Relaxed structures: C2/m Nb6C5(021) on Fm-3m LiF(100)

2 cells of Nb6C5(021) on 10 of LiF(100), with [100] along [011]; the film is strained by +5.0% and −2.3% in the plane and −0.4% along its normal. The learned potential PET-MAD placed the film on the substrate, for up to three pairs of terminations. DFT then relaxed up to 6 Å on each side of the interface, with the rest of the substrate held and the rest of the film rigid, and the same atoms of each slab alone.

The interface (40 C, 90 F, 90 Li and 48 Nb atoms), relaxed in r2SCAN+rVV10:
268
Lattice="-5.6093 0 0 -2.8046 -14.0232 0 0 0 44.8" pbc="T T F"
F -7.007 -12.621 6.823
F -4.202 -12.621 6.823
F -7.007 -9.817 6.823
F -4.202 -9.817 6.823
F -7.007 -7.012 6.823
F -4.202 -7.012 6.823
F -4.202 -4.207 6.823
F -1.398 -4.207 6.823
F -4.202 -1.403 6.823
F -1.398 -1.403 6.823
Li -5.608 -11.221 6.905
Li -2.803 -11.221 6.905
Li -5.608 -8.416 6.905
Li -2.803 -8.416 6.905
Li -5.608 -5.611 6.905
Li -2.803 -5.611 6.905
Li -5.608 -2.807 6.905
Li -2.803 -2.807 6.905
Li -5.608 -0.002 6.905
Li -2.803 -0.002 6.905
Li -7.007 -12.619 8.839
Li -4.203 -12.619 8.839
F -5.607 -11.219 8.85
F -2.802 -11.219 8.85
Li -7.007 -9.815 8.839
Li -4.203 -9.815 8.839
F -5.607 -8.415 8.85
F -2.802 -8.415 8.85
Li -7.007 -7.01 8.839
Li -4.203 -7.01 8.839
F -5.607 -5.61 8.85
F -2.802 -5.61 8.85
Li -4.203 -4.205 8.839
Li -1.398 -4.205 8.839
F -5.607 -2.805 8.85
F -2.802 -2.805 8.85
Li -4.203 -1.401 8.839
Li -1.398 -1.401 8.839
F -5.607 -0.001 8.85
F -2.802 -0.001 8.85
F -7.012 -12.621 10.839
F -4.207 -12.621 10.839
Li -5.609 -11.219 10.839
Li -2.805 -11.219 10.839
F -7.012 -9.816 10.839
F -4.207 -9.816 10.839
Li -5.609 -8.414 10.839
Li -2.805 -8.414 10.839
F -4.207 -7.012 10.839
F -1.402 -7.012 10.839
Li -5.609 -5.609 10.839
Li -2.805 -5.609 10.839
F -4.207 -4.207 10.839
F -1.402 -4.207 10.839
Li -5.609 -2.805 10.839
Li -2.805 -2.805 10.839
F -4.207 -1.402 10.839
F -1.402 -1.402 10.839
Li -2.805 0 10.839
Li 0 0 10.839
Li -7.012 -12.621 12.822
Li -4.207 -12.621 12.822
F -5.609 -11.219 12.822
F -2.805 -11.219 12.822
Li -7.012 -9.816 12.822
Li -4.207 -9.816 12.822
F -5.609 -8.414 12.822
F -2.805 -8.414 12.822
Li -4.207 -7.012 12.822
Li -1.402 -7.012 12.822
F -5.609 -5.609 12.822
F -2.805 -5.609 12.822
Li -4.207 -4.207 12.822
Li -1.402 -4.207 12.822
F -5.609 -2.805 12.822
F -2.805 -2.805 12.822
Li -4.207 -1.402 12.822
Li -1.402 -1.402 12.822
F -2.805 0 12.822
F 0 0 12.822
F -7.012 -12.621 14.805
F -4.207 -12.621 14.805
Li -5.609 -11.219 14.805
Li -2.805 -11.219 14.805
F -7.012 -9.816 14.805
F -4.207 -9.816 14.805
Li -5.609 -8.414 14.805
Li -2.805 -8.414 14.805
F -4.207 -7.012 14.805
F -1.402 -7.012 14.805
Li -5.609 -5.609 14.805
Li -2.805 -5.609 14.805
F -4.207 -4.207 14.805
F -1.402 -4.207 14.805
Li -5.609 -2.805 14.805
Li -2.805 -2.805 14.805
F -4.207 -1.402 14.805
F -1.402 -1.402 14.805
Li -2.805 0 14.805
Li 0 0 14.805
Li -7.012 -12.621 16.788
Li -4.207 -12.621 16.788
F -5.609 -11.219 16.788
F -2.805 -11.219 16.788
Li -7.012 -9.816 16.788
Li -4.207 -9.816 16.788
F -5.609 -8.414 16.788
F -2.805 -8.414 16.788
Li -4.207 -7.012 16.788
Li -1.402 -7.012 16.788
F -5.609 -5.609 16.788
F -2.805 -5.609 16.788
Li -4.207 -4.207 16.788
Li -1.402 -4.207 16.788
F -5.609 -2.805 16.788
F -2.805 -2.805 16.788
Li -4.207 -1.402 16.788
Li -1.402 -1.402 16.788
F -2.805 0 16.788
F 0 0 16.788
F -7.008 -12.642 18.748
F -4.204 -12.64 18.741
Li -5.618 -11.214 18.74
Li -2.811 -11.215 18.743
F -7.031 -9.806 18.741
F -4.223 -9.803 18.743
Li -5.622 -8.395 18.75
Li -2.842 -8.39 18.766
F -4.229 -6.991 18.765
F -1.43 -6.993 18.756
Li -5.624 -5.59 18.808
Li -2.823 -5.598 18.798
F -4.205 -4.187 18.835
F -1.41 -4.194 18.82
Li -5.612 -2.819 18.823
Li -2.785 -2.816 18.844
F -4.196 -1.428 18.837
F -1.385 -1.426 18.826
Li -5.596 -0.02 18.786
Li -2.793 -0.024 18.79
Li -6.985 -12.626 20.695
Li -4.212 -12.607 20.662
F -5.609 -11.235 20.66
F -2.838 -11.229 20.674
Li -7.056 -9.757 20.68
Li -4.251 -9.779 20.706
F -5.68 -8.385 20.71
F -2.853 -8.375 20.735
Li -1.422 -7.024 20.673
F -8.401 -13.996 20.769
F -5.561 -14.004 20.784
Li -4.316 -7.034 20.824
F -5.647 -5.614 20.762
F -2.846 -5.65 20.843
Li -4.226 -4.231 20.84
Li -4.155 -1.399 20.875
Li -1.366 -1.377 20.869
Li -1.392 -4.258 20.986
F -5.58 -2.837 21.002
F -2.767 -2.814 20.951
F -7.052 -9.825 22.546
F -6.995 -12.555 22.597
Li -5.735 -11.141 22.575
Li -2.717 -11.143 22.558
F -4.324 -9.869 22.597
Li -8.286 -13.892 22.728
Li -2.913 -5.919 22.694
F -4.401 -7.067 22.79
F -4.152 -1.294 22.843
F -1.287 -1.145 22.848
Li -5.689 -8.519 22.861
F -1.483 -4.553 22.947
Li -5.622 -13.864 22.957
F -4.192 -12.389 22.999
Li -2.967 -8.658 22.971
Li -5.514 -2.675 23.033
Li -2.697 -2.463 23.043
F -1.633 -7.304 23.313
F -4.001 -4.222 23.315
Li -5.737 -5.832 23.564
Nb -4.019 -11.535 25.089
Nb -2.572 -4.434 25.074
C -3.021 -9.693 25.217
C -1.631 -2.653 25.239
Nb -2.038 -7.774 25.65
C -8.037 -12.638 25.703
C -6.599 -5.573 25.727
Nb -0.688 -0.758 25.712
Nb -6.903 -10.667 26.066
Nb -5.533 -3.605 26.206
C -5.921 -8.609 26.3
C -4.538 -1.589 26.344
Nb -6.355 -13.531 26.709
Nb -4.934 -6.498 26.726
C -5.129 -11.558 26.913
C -3.748 -4.55 26.919
Nb -4.196 -9.463 27.154
Nb -2.831 -2.468 27.185
C -3.017 -7.545 27.5
C -1.63 -0.527 27.529
Nb -3.433 -12.603 27.785
Nb -2.033 -5.591 27.762
Nb -6.738 -8.387 28.481
Nb -5.341 -1.383 28.499
C -7.138 -13.464 28.672
C -5.735 -6.455 28.67
Nb -5.987 -11.499 29.002
Nb -4.586 -4.492 29.024
C -4.995 -9.437 29.244
C -3.595 -2.424 29.263
Nb -3.887 -7.481 29.437
Nb -2.492 -0.46 29.451
C -4.275 -12.398 29.835
C -2.863 -5.389 29.83
Nb -3.262 -10.328 30.213
Nb -1.858 -3.316 30.219
C -2.147 -8.363 30.42
C -0.744 -1.351 30.42
Nb -8.168 -13.318 30.648
Nb -6.765 -6.306 30.648
C -7.009 -11.36 30.991
C -5.606 -4.348 30.991
Nb -6.025 -9.416 31.223
Nb -4.622 -2.405 31.223
Nb -5.106 -12.19 31.919
Nb -3.703 -5.178 31.919
C -4.12 -10.248 32.15
C -2.718 -3.237 32.15
Nb -2.962 -8.29 32.494
Nb -1.56 -1.279 32.494
C -3.376 -13.245 32.721
C -1.974 -6.233 32.721
Nb -2.257 -11.271 32.928
Nb -0.855 -4.26 32.928
C -6.85 -9.206 33.3
C -5.448 -2.195 33.3
Nb -5.84 -7.141 33.679
Nb -4.438 -0.129 33.679
C -6.136 -12.181 33.881
C -4.734 -5.169 33.881
Nb -5.128 -10.128 34.146
Nb -3.726 -3.116 34.146
C -3.979 -8.155 34.476
C -2.577 -1.144 34.476
Nb -4.386 -13.196 34.648
Nb -2.983 -6.184 34.648
Nb -2.079 -9.02 35.326
Nb -0.677 -2.008 35.326
C -6.695 -7.051 35.624
C -5.293 -0.039 35.624
Nb -6.915 -12.127 35.951
Nb -5.513 -5.115 35.951
C -5.996 -10.04 36.267
C -4.593 -3.028 36.267
Nb -4.759 -8.05 36.406
Nb -3.357 -1.039 36.406
C -5.206 -12.998 36.815
C -3.804 -5.986 36.815
Nb -4.205 -10.979 36.938
Nb -2.803 -3.968 36.938
Nb -3.46 -13.851 37.448
C -3.108 -9.008 37.412
Nb -2.058 -6.839 37.448
C -1.705 -1.996 37.412
C -2.519 -11.932 37.847
C -1.117 -4.92 37.847
Nb -7.177 -10.142 38.04
Nb -5.775 -3.13 38.04

The strained slab of C2/m Nb6C5(021) alone (40 C and 48 Nb atoms), relaxed in r2SCAN+rVV10:
88
Lattice="-5.6093 0 0 -2.8046 -14.0232 0 0 0 26.88" pbc="T T F"
Nb -4.038 -11.478 6.99
Nb -2.635 -4.466 6.99
C -3.052 -9.68 7.099
C -1.65 -2.669 7.099
C -8.082 -12.626 7.583
Nb -2.107 -7.794 7.561
C -6.679 -5.615 7.583
Nb -0.705 -0.782 7.561
Nb -6.949 -10.665 7.974
Nb -5.546 -3.654 7.974
C -5.977 -8.617 8.21
C -4.575 -1.606 8.209
Nb -6.402 -13.537 8.584
Nb -4.999 -6.525 8.584
C -5.185 -11.578 8.789
C -3.783 -4.566 8.789
Nb -4.244 -9.482 9.039
Nb -2.842 -2.47 9.039
C -3.065 -7.548 9.385
C -1.663 -0.536 9.385
Nb -3.476 -12.603 9.656
Nb -2.074 -5.592 9.656
Nb -6.786 -8.403 10.36
Nb -5.384 -1.392 10.36
C -7.182 -13.479 10.543
C -5.78 -6.467 10.543
Nb -6.034 -11.515 10.877
Nb -4.632 -4.503 10.877
C -5.045 -9.45 11.124
C -3.642 -2.439 11.124
Nb -3.94 -7.492 11.312
Nb -2.538 -0.48 11.312
C -4.32 -12.415 11.704
C -2.917 -5.403 11.704
Nb -3.306 -10.341 12.086
Nb -1.904 -3.329 12.086
C -2.192 -8.377 12.291
C -0.79 -1.366 12.291
Nb -8.213 -13.332 12.52
Nb -6.811 -6.32 12.52
C -7.054 -11.374 12.863
C -5.652 -4.362 12.863
Nb -6.07 -9.431 13.094
Nb -4.668 -2.419 13.094
Nb -5.152 -12.204 13.79
Nb -3.749 -5.192 13.79
C -4.166 -10.263 14.022
C -2.763 -3.251 14.022
Nb -3.008 -8.305 14.366
Nb -1.606 -1.293 14.366
C -3.422 -13.259 14.593
C -2.019 -6.247 14.593
Nb -2.303 -11.285 14.8
Nb -0.901 -4.274 14.8
C -6.896 -9.22 15.172
C -5.494 -2.209 15.172
Nb -5.886 -7.155 15.55
Nb -4.484 -0.143 15.55
C -6.182 -12.195 15.753
C -4.78 -5.183 15.753
Nb -5.174 -10.142 16.018
Nb -3.772 -3.131 16.018
C -4.025 -8.17 16.348
C -2.623 -1.158 16.348
Nb -4.431 -13.21 16.519
Nb -3.029 -6.199 16.519
Nb -2.125 -9.034 17.198
Nb -0.723 -2.022 17.198
C -6.741 -7.065 17.496
C -5.339 -0.053 17.496
Nb -6.961 -12.141 17.823
Nb -5.559 -5.129 17.823
C -6.042 -10.054 18.139
C -4.639 -3.042 18.139
Nb -4.805 -8.065 18.277
Nb -3.402 -1.053 18.277
C -5.252 -13.012 18.687
C -3.85 -6 18.687
Nb -4.251 -10.994 18.809
Nb -2.848 -3.982 18.809
Nb -3.506 -13.865 19.32
C -3.153 -9.022 19.284
Nb -2.103 -6.853 19.32
C -1.751 -2.011 19.284
C -2.565 -11.946 19.719
C -1.163 -4.935 19.719
Nb -7.223 -10.156 19.911
Nb -5.821 -3.144 19.911

The interface (40 C, 90 F, 90 Li and 48 Nb atoms), relaxed in r2SCAN+rVV10:
268
Lattice="-5.6093 0 0 -2.8046 -14.0232 0 0 0 44.8" pbc="T T F"
F -7.007 -12.621 6.61
F -4.202 -12.621 6.61
F -7.007 -9.817 6.61
F -4.202 -9.817 6.61
F -7.007 -7.012 6.61
F -4.202 -7.012 6.61
F -4.202 -4.207 6.61
F -1.398 -4.207 6.61
F -4.202 -1.403 6.61
F -1.398 -1.403 6.61
Li -5.608 -11.221 6.693
Li -2.803 -11.221 6.693
Li -5.608 -8.416 6.693
Li -2.803 -8.416 6.693
Li -5.608 -5.611 6.693
Li -2.803 -5.611 6.693
Li -5.608 -2.807 6.693
Li -2.803 -2.807 6.693
Li -5.608 -0.002 6.693
Li -2.803 -0.002 6.693
Li -7.007 -12.619 8.626
Li -4.203 -12.619 8.626
F -5.607 -11.219 8.637
F -2.802 -11.219 8.637
Li -7.007 -9.815 8.626
Li -4.203 -9.815 8.626
F -5.607 -8.415 8.637
F -2.802 -8.415 8.637
Li -7.007 -7.01 8.626
Li -4.203 -7.01 8.626
F -5.607 -5.61 8.637
F -2.802 -5.61 8.637
Li -4.203 -4.205 8.626
Li -1.398 -4.205 8.626
F -5.607 -2.805 8.637
F -2.802 -2.805 8.637
Li -4.203 -1.401 8.626
Li -1.398 -1.401 8.626
F -5.607 -0.001 8.637
F -2.802 -0.001 8.637
F -7.012 -12.621 10.626
F -4.207 -12.621 10.626
Li -5.609 -11.219 10.626
Li -2.805 -11.219 10.626
F -7.012 -9.816 10.626
F -4.207 -9.816 10.626
Li -5.609 -8.414 10.626
Li -2.805 -8.414 10.626
F -4.207 -7.012 10.626
F -1.402 -7.012 10.626
Li -5.609 -5.609 10.626
Li -2.805 -5.609 10.626
F -4.207 -4.207 10.626
F -1.402 -4.207 10.626
Li -5.609 -2.805 10.626
Li -2.805 -2.805 10.626
F -4.207 -1.402 10.626
F -1.402 -1.402 10.626
Li -2.805 0 10.626
Li 0 0 10.626
Li -7.012 -12.621 12.609
Li -4.207 -12.621 12.609
F -5.609 -11.219 12.609
F -2.805 -11.219 12.609
Li -7.012 -9.816 12.609
Li -4.207 -9.816 12.609
F -5.609 -8.414 12.609
F -2.805 -8.414 12.609
Li -4.207 -7.012 12.609
Li -1.402 -7.012 12.609
F -5.609 -5.609 12.609
F -2.805 -5.609 12.609
Li -4.207 -4.207 12.609
Li -1.402 -4.207 12.609
F -5.609 -2.805 12.609
F -2.805 -2.805 12.609
Li -4.207 -1.402 12.609
Li -1.402 -1.402 12.609
F -2.805 0 12.609
F 0 0 12.609
F -7.012 -12.621 14.592
F -4.207 -12.621 14.592
Li -5.609 -11.219 14.592
Li -2.805 -11.219 14.592
F -7.012 -9.816 14.592
F -4.207 -9.816 14.592
Li -5.609 -8.414 14.592
Li -2.805 -8.414 14.592
F -4.207 -7.012 14.592
F -1.402 -7.012 14.592
Li -5.609 -5.609 14.592
Li -2.805 -5.609 14.592
F -4.207 -4.207 14.592
F -1.402 -4.207 14.592
Li -5.609 -2.805 14.592
Li -2.805 -2.805 14.592
F -4.207 -1.402 14.592
F -1.402 -1.402 14.592
Li -2.805 0 14.592
Li 0 0 14.592
Li -7.012 -12.621 16.575
Li -4.207 -12.621 16.575
F -5.609 -11.219 16.575
F -2.805 -11.219 16.575
Li -7.012 -9.816 16.575
Li -4.207 -9.816 16.575
F -5.609 -8.414 16.575
F -2.805 -8.414 16.575
Li -4.207 -7.012 16.575
Li -1.402 -7.012 16.575
F -5.609 -5.609 16.575
F -2.805 -5.609 16.575
Li -4.207 -4.207 16.575
Li -1.402 -4.207 16.575
F -5.609 -2.805 16.575
F -2.805 -2.805 16.575
Li -4.207 -1.402 16.575
Li -1.402 -1.402 16.575
F -2.805 0 16.575
F 0 0 16.575
Li -5.618 -5.621 18.546
Li -2.802 -5.613 18.542
F -4.208 -4.205 18.52
F -1.403 -4.201 18.528
Li -5.609 -2.784 18.536
Li -2.804 -2.786 18.535
Li -8.405 -14.001 18.563
Li -5.625 -13.999 18.578
F -7.012 -12.604 18.578
F -4.214 -12.608 18.578
Li -5.61 -11.216 18.588
Li -2.809 -11.213 18.597
F -7.007 -9.816 18.597
F -4.217 -9.817 18.6
Li -5.607 -8.426 18.595
Li -2.816 -8.425 18.598
F -4.21 -7.026 18.572
F -1.41 -7.026 18.581
F -4.21 -1.38 18.554
F -1.402 -1.381 18.554
Li -4.228 -4.202 20.43
Li -4.191 -12.625 20.538
Li -4.221 -6.978 20.544
F -5.61 -5.579 20.491
F -2.821 -5.557 20.51
Li -1.37 -4.224 20.469
F -5.581 -2.804 20.489
F -2.822 -2.799 20.475
Li -1.405 -1.33 20.515
F -5.62 -13.994 20.576
F -2.818 -13.999 20.573
F -2.807 -11.216 20.579
Li -7.043 -9.823 20.557
F -2.803 -8.425 20.637
Li -1.429 -6.994 20.597
Li -4.211 -1.357 20.552
Li -7.059 -12.627 20.669
F -5.608 -11.23 20.684
Li -4.166 -9.834 20.715
F -5.634 -8.432 20.651
Li -2.648 -2.786 22.301
F -4.254 -6.801 22.415
F -1.372 -4.184 22.388
Li -5.687 -2.792 22.396
F -1.378 -1.431 22.409
Li -2.786 -5.504 22.453
F -7.102 -12.646 22.63
Li -5.657 -11.441 22.567
Li -5.651 -8.121 22.569
F -1.48 -6.925 22.585
F -4.251 -1.508 22.587
F -4.111 -9.903 22.718
Li -0.014 -0.06 22.717
Li -5.668 -5.533 22.783
F -4.134 -3.996 22.814
Li -3.005 -8.166 22.885
Li -2.86 -0.197 22.903
F -4.282 -12.774 23.068
F -6.623 -9.76 23.171
Li -2.828 -11.332 23.313
Nb -5.163 -9.769 24.866
Nb -3.821 -2.828 24.86
C -4.218 -7.94 25.026
C -2.847 -0.94 25.05
Nb -4.689 -12.978 25.5
C -3.563 -10.894 25.512
C -2.226 -3.907 25.517
Nb -3.314 -5.953 25.678
Nb -2.543 -8.838 26.028
Nb -1.174 -1.84 25.978
C -2.924 -13.834 26.075
C -1.504 -6.817 26.126
Nb -7.549 -11.859 26.469
Nb -6.172 -4.832 26.458
C -6.282 -9.827 26.695
C -4.873 -2.802 26.674
Nb -5.343 -7.777 26.969
Nb -3.954 -0.75 26.957
Nb -4.436 -10.67 27.653
Nb -3.026 -3.638 27.679
C -3.403 -8.734 27.91
C -2 -1.71 27.894
Nb -3.715 -13.779 28.258
Nb -2.319 -6.764 28.261
C -2.663 -11.7 28.448
C -1.257 -4.676 28.456
Nb -5.718 -2.711 28.641
Nb -7.115 -9.734 28.661
C -6.139 -7.677 29.047
C -4.747 -0.656 29.04
Nb -6.517 -12.61 29.425
Nb -5.11 -5.595 29.418
C -5.418 -10.639 29.64
C -4.019 -3.62 29.64
Nb -4.425 -8.581 29.855
Nb -3.041 -1.557 29.852
C -4.67 -13.626 30.206
C -3.268 -6.614 30.206
Nb -3.686 -11.682 30.438
Nb -2.284 -4.671 30.438
Nb -6.974 -7.444 31.134
Nb -5.572 -0.432 31.134
C -7.391 -12.514 31.365
C -5.988 -5.503 31.365
Nb -6.233 -10.556 31.709
Nb -4.831 -3.545 31.709
C -5.244 -8.499 31.936
C -3.842 -1.487 31.936
Nb -5.528 -13.537 32.144
Nb -4.126 -6.525 32.144
C -4.518 -11.463 32.522
C -3.115 -4.452 32.522
Nb -3.505 -9.407 32.889
Nb -2.103 -2.395 32.889
C -2.377 -7.427 33.082
C -0.974 -0.416 33.082
Nb -2.799 -12.377 33.355
Nb -1.397 -5.366 33.355
C -7.251 -10.427 33.695
C -5.849 -3.415 33.695
Nb -6.278 -8.466 33.903
Nb -4.875 -1.454 33.903
Nb -5.355 -11.272 34.542
Nb -3.953 -4.26 34.542
C -4.374 -9.305 34.822
C -2.972 -2.293 34.822
Nb -3.199 -7.339 35.095
Nb -1.797 -0.328 35.095
C -3.611 -12.316 35.456
C -2.209 -5.305 35.456
Nb -2.457 -10.354 35.642
Nb -1.055 -3.343 35.642
C -7.096 -8.252 36.004
C -5.694 -1.241 36.004
Nb -7.462 -13.205 36.532
Nb -6.059 -6.194 36.532
C -6.383 -11.192 36.689
Nb -5.278 -9.158 36.664
C -4.981 -4.18 36.689
Nb -3.876 -2.147 36.664
C -4.209 -7.242 37.197
C -2.806 -0.231 37.197
Nb -4.657 -12.311 37.271
Nb -3.255 -5.3 37.271
Nb -2.468 -8.089 37.866
Nb -1.065 -1.077 37.866
C -3.035 -13.352 38.216
C -1.633 -6.34 38.216

The strained slab of C2/m Nb6C5(021) alone (40 C and 48 Nb atoms), relaxed in r2SCAN+rVV10:
88
Lattice="-5.6093 0 0 -2.8046 -14.0232 0 0 0 26.88" pbc="T T F"
Nb -5.208 -9.773 6.789
Nb -3.806 -2.761 6.789
C -4.256 -7.927 6.913
C -2.854 -0.915 6.913
C -3.641 -10.88 7.403
C -2.239 -3.868 7.403
Nb -4.753 -12.953 7.464
Nb -3.351 -5.941 7.464
Nb -2.586 -8.807 7.879
Nb -1.184 -1.796 7.879
C -2.958 -13.799 7.995
C -1.555 -6.788 7.995
Nb -7.608 -11.825 8.336
Nb -6.205 -4.814 8.336
C -6.316 -9.795 8.57
C -4.914 -2.783 8.57
Nb -5.38 -7.729 8.843
Nb -3.977 -0.718 8.843
Nb -4.458 -10.62 9.561
Nb -3.056 -3.608 9.561
C -3.438 -8.695 9.789
C -2.036 -1.683 9.789
Nb -3.764 -13.752 10.142
Nb -2.361 -6.74 10.142
C -2.698 -11.663 10.335
C -1.296 -4.651 10.335
Nb -7.151 -9.698 10.53
Nb -5.748 -2.686 10.53
C -6.183 -7.642 10.926
C -4.781 -0.631 10.926
Nb -6.557 -12.58 11.305
Nb -5.155 -5.568 11.305
C -5.456 -10.607 11.522
C -4.054 -3.595 11.522
Nb -4.47 -8.539 11.74
Nb -3.067 -1.527 11.74
C -4.71 -13.597 12.091
C -3.308 -6.585 12.091
Nb -3.726 -11.654 12.322
Nb -2.324 -4.642 12.322
Nb -7.014 -7.415 13.018
Nb -5.612 -0.404 13.018
C -7.43 -12.486 13.249
C -6.028 -5.474 13.249
Nb -6.273 -10.527 13.594
Nb -4.871 -3.516 13.594
C -5.284 -8.47 13.82
C -3.882 -1.459 13.82
Nb -5.568 -13.508 14.028
Nb -4.166 -6.497 14.028
C -4.557 -11.434 14.406
C -3.155 -4.423 14.406
Nb -3.545 -9.378 14.773
Nb -2.143 -2.366 14.773
C -2.417 -7.399 14.966
C -1.014 -0.387 14.966
Nb -2.839 -12.348 15.24
Nb -1.437 -5.337 15.24
C -7.291 -10.398 15.58
C -5.889 -3.386 15.58
Nb -6.318 -8.437 15.787
Nb -4.915 -1.425 15.787
Nb -5.395 -11.243 16.427
Nb -3.993 -4.231 16.427
C -4.414 -9.276 16.706
C -3.012 -2.264 16.706
Nb -3.239 -7.311 16.98
Nb -1.836 -0.299 16.98
C -3.651 -12.287 17.34
C -2.249 -5.276 17.34
Nb -2.497 -10.326 17.526
Nb -1.095 -3.314 17.526
C -7.136 -8.224 17.888
C -5.734 -1.212 17.888
Nb -7.502 -13.177 18.416
Nb -6.099 -6.165 18.416
Nb -5.318 -9.13 18.548
Nb -3.916 -2.118 18.548
C -6.423 -11.163 18.573
C -5.021 -4.152 18.573
C -4.248 -7.213 19.081
C -2.846 -0.202 19.081
Nb -4.697 -12.282 19.155
Nb -3.294 -5.271 19.155
Nb -2.507 -8.06 19.75
Nb -1.105 -1.048 19.75
C -3.075 -13.323 20.101
C -1.673 -6.312 20.101
